Relaxed point defects in AgLiIn2Se4 (P2/m)

Each is one defect in a periodic cell, named by the atoms that it adds and removes. Nearby atoms may have rearranged, and its site needn't be the most stable one. Unless it was free, the lattice is the bulk crystal's, which may come from another functional.

One In vacancy (Ag8In15Li8Se32), relaxed in r2SCAN+rVV10:
63
Lattice="-4.5555 7.8528 -6.572 -4.5555 -7.8528 -6.572 -22.7064 0 -13.192" pbc="T T T"
Ag -31.784 0 -26.305
Se -28.325 -2.133 -21.36
Se -25.037 -0.001 -21.391
Se -28.325 2.134 -21.358
Li -23.846 -1.965 -19.761
Li -23.847 1.962 -19.762
Se -22.666 -3.916 -18.103
Se -22.62 0 -18.125
Se -22.666 3.916 -18.104
Se -19.298 -1.956 -18.034
Se -19.298 1.956 -18.035
In -21.627 -5.917 -16.454
In -18.186 -3.922 -16.454
In -21.578 -1.971 -16.479
In -18.186 0 -16.454
In -21.577 1.97 -16.479
In -18.186 3.921 -16.454
In -21.628 5.917 -16.457
Se -20.449 -3.923 -14.876
Se -17.075 -1.956 -14.874
Se -23.872 -1.929 -14.933
Se -20.498 0 -14.854
Se -23.872 1.929 -14.934
Se -17.075 1.956 -14.873
Se -20.449 3.924 -14.878
Se -13.753 0 -14.783
Ag -15.909 -3.927 -13.169
Ag -15.909 3.926 -13.167
Li -12.527 -1.965 -13.147
Li -19.36 -1.872 -13.077
Ag -15.939 0 -13.133
Li -19.362 1.864 -13.085
Li -12.526 1.962 -13.146
Se -11.368 -3.928 -11.458
Se -18.055 0.001 -11.525
Se -11.336 -0.001 -11.516
Se -11.369 3.93 -11.46
Se -14.762 -1.968 -11.44
Se -14.763 1.967 -11.439
In -10.24 -5.883 -9.857
In -6.833 -3.888 -9.858
In -10.189 -1.936 -9.879
In -13.631 -0.001 -9.882
In -10.19 1.936 -9.882
In -6.833 3.888 -9.858
In -10.239 5.882 -9.857
Se -12.5 -1.968 -8.324
Se -12.499 1.967 -8.325
Se -9.151 -3.937 -8.232
Se -9.207 0.001 -8.239
Se -9.151 3.936 -8.233
Li -7.902 -1.872 -6.687
Li -7.9 1.864 -6.679
Ag -4.556 -3.926 -6.573
Ag -11.323 0 -6.631
Ag -4.589 0 -6.603
Ag -4.555 3.927 -6.571
Se -3.493 -5.719 -4.978
Se -3.492 5.72 -4.976
Se -6.764 0 -4.91
Se -3.39 -1.929 -4.831
Se -3.39 1.929 -4.83
In -2.278 0 -3.286
